Relaxed structures: Fm-3m NaCl(110) on Cc Cu2SiSe3(010)

2 cells of NaCl(110) on 1 of Cu2SiSe3(010), with [1-12] along [100]; the film is strained by −0.9% and −2.7% in the plane and +1.3% along its normal. The learned potential PET-MAD placed the film on the substrate, for up to three pairs of terminations. DFT then relaxed up to 6 Å on each side of the interface, with the rest of the substrate held and the rest of the film rigid, and the same atoms of each slab alone.

The interface (20 Cl, 16 Cu, 20 Na, 24 Se and 8 Si atoms), relaxed in r2SCAN+rVV10:
88
Lattice="6.6531 0 0 2.1079 6.3166 0 0 0 56" pbc="T T F"
Se 4.475 5.409 7.087
Se 6.721 2.44 7.245
Si 4.844 3.396 7.941
Cu 0.564 0.263 8.091
Se 3.399 2.298 9.239
Cu 5.365 6.154 9.186
Cu 1.105 3.074 9.331
Se 7.728 5.5 9.458
Cu 4.363 3.161 11.246
Se 4.387 5.552 11.301
Si 2.21 6.156 11.275
Se 6.661 2.242 11.354
Se 7.708 5.404 13.199
Se 3.349 2.386 13.268
Si 1.179 3.006 13.27
Cu 5.435 6.314 13.294
Se 6.693 2.358 15.107
Cu 2.163 6.3 15.142
Cu 4.435 3.141 15.258
Se 4.42 5.517 15.293
Cu 1.054 3.156 17.106
Se 7.73 5.544 17.132
Si 5.559 6.164 17.131
Se 3.327 2.246 17.201
Se 4.381 5.404 19.042
Se 6.676 2.386 19.111
Si 4.506 3.006 19.112
Cu 2.108 6.314 19.137
Se 3.366 2.358 20.95
Cu 5.489 6.3 20.985
Cu 1.109 3.141 21.101
Se 7.747 5.517 21.136
Cu 4.381 3.156 22.949
Se 6.654 2.246 23.044
Se 4.403 5.544 22.975
Si 2.233 6.164 22.973
Se 3.347 2.37 24.93
Si 1.182 2.996 24.945
Se 7.712 5.399 24.89
Cu 5.438 6.302 24.988
Se 6.672 2.355 26.766
Cu 2.166 6.29 26.849
Cu 4.403 3.104 26.931
Se 4.405 5.475 26.976
Cu 1.425 3.309 28.374
Si 3.493 0.024 28.658
Se 3.481 2.273 28.95
Se 7.743 5.614 28.878
Cl 4.745 5.689 30.683
Na 2.531 4.134 31.096
Na 5.011 1.1 31.176
Cl 7.078 2.608 31.153
Na 1.552 1.073 33.008
Na 5.983 4.153 33.016
Cl 3.757 2.622 33.071
Cl 8.154 5.761 33.07
Cl 4.819 5.771 34.961
Na 4.903 1.036 35.051
Cl 7.089 2.61 35.058
Na 2.624 4.187 35.056
Na 1.573 1.032 37.026
Cl 3.763 2.611 37.026
Na 5.953 4.19 37.026
Cl 8.143 5.769 37.026
Na 4.899 1.032 39.014
Cl 7.09 2.611 39.014
Na 2.627 4.19 39.014
Cl 4.817 5.769 39.014
Na 1.573 1.032 41.002
Cl 3.763 2.611 41.002
Na 5.953 4.19 41.002
Cl 8.143 5.769 41.002
Na 4.899 1.032 42.99
Cl 7.09 2.611 42.99
Na 2.627 4.19 42.99
Cl 4.817 5.769 42.99
Na 1.572 1.035 44.943
Na 5.953 4.193 44.943
Cl 3.765 2.611 44.994
Cl 8.146 5.769 44.994
Cl 7.092 2.615 46.93
Cl 4.819 5.773 46.93
Na 4.902 1.034 47.041
Na 2.63 4.192 47.041
Na 1.575 1.036 48.777
Na 5.955 4.194 48.777
Cl 3.768 2.613 48.987
Cl 8.149 5.771 48.987

The strained slab of Fm-3m NaCl(110) alone (20 Cl and 20 Na atoms), relaxed in r2SCAN+rVV10:
40
Lattice="6.6531 0 0 2.1079 6.3166 0 0 0 32" pbc="T T F"
Cl 7.083 2.614 7.019
Cl 4.81 5.771 7.022
Na 4.89 1.032 7.229
Na 2.62 4.193 7.228
Na 1.563 1.037 8.967
Na 5.946 4.192 8.967
Cl 3.756 2.613 9.078
Cl 8.135 5.771 9.078
Cl 7.083 2.612 11.016
Cl 4.809 5.77 11.017
Na 4.89 1.033 11.066
Na 2.619 4.192 11.062
Na 1.564 1.032 13.019
Cl 3.755 2.612 13.019
Na 5.945 4.191 13.019
Cl 8.135 5.77 13.019
Na 4.891 1.032 15.007
Cl 7.081 2.612 15.007
Na 2.618 4.191 15.007
Cl 4.809 5.77 15.007
Na 1.564 1.032 16.995
Cl 3.755 2.612 16.995
Na 5.945 4.191 16.995
Cl 8.135 5.77 16.995
Na 4.891 1.032 18.983
Cl 7.081 2.612 18.983
Na 2.618 4.191 18.983
Cl 4.809 5.77 18.983
Na 1.564 1.035 20.936
Na 5.944 4.194 20.936
Cl 3.757 2.612 20.987
Cl 8.137 5.77 20.987
Cl 7.084 2.615 22.923
Cl 4.811 5.774 22.923
Na 4.894 1.034 23.035
Na 2.621 4.193 23.035
Na 1.566 1.036 24.77
Na 5.947 4.194 24.77
Cl 3.76 2.613 24.98
Cl 8.14 5.772 24.98
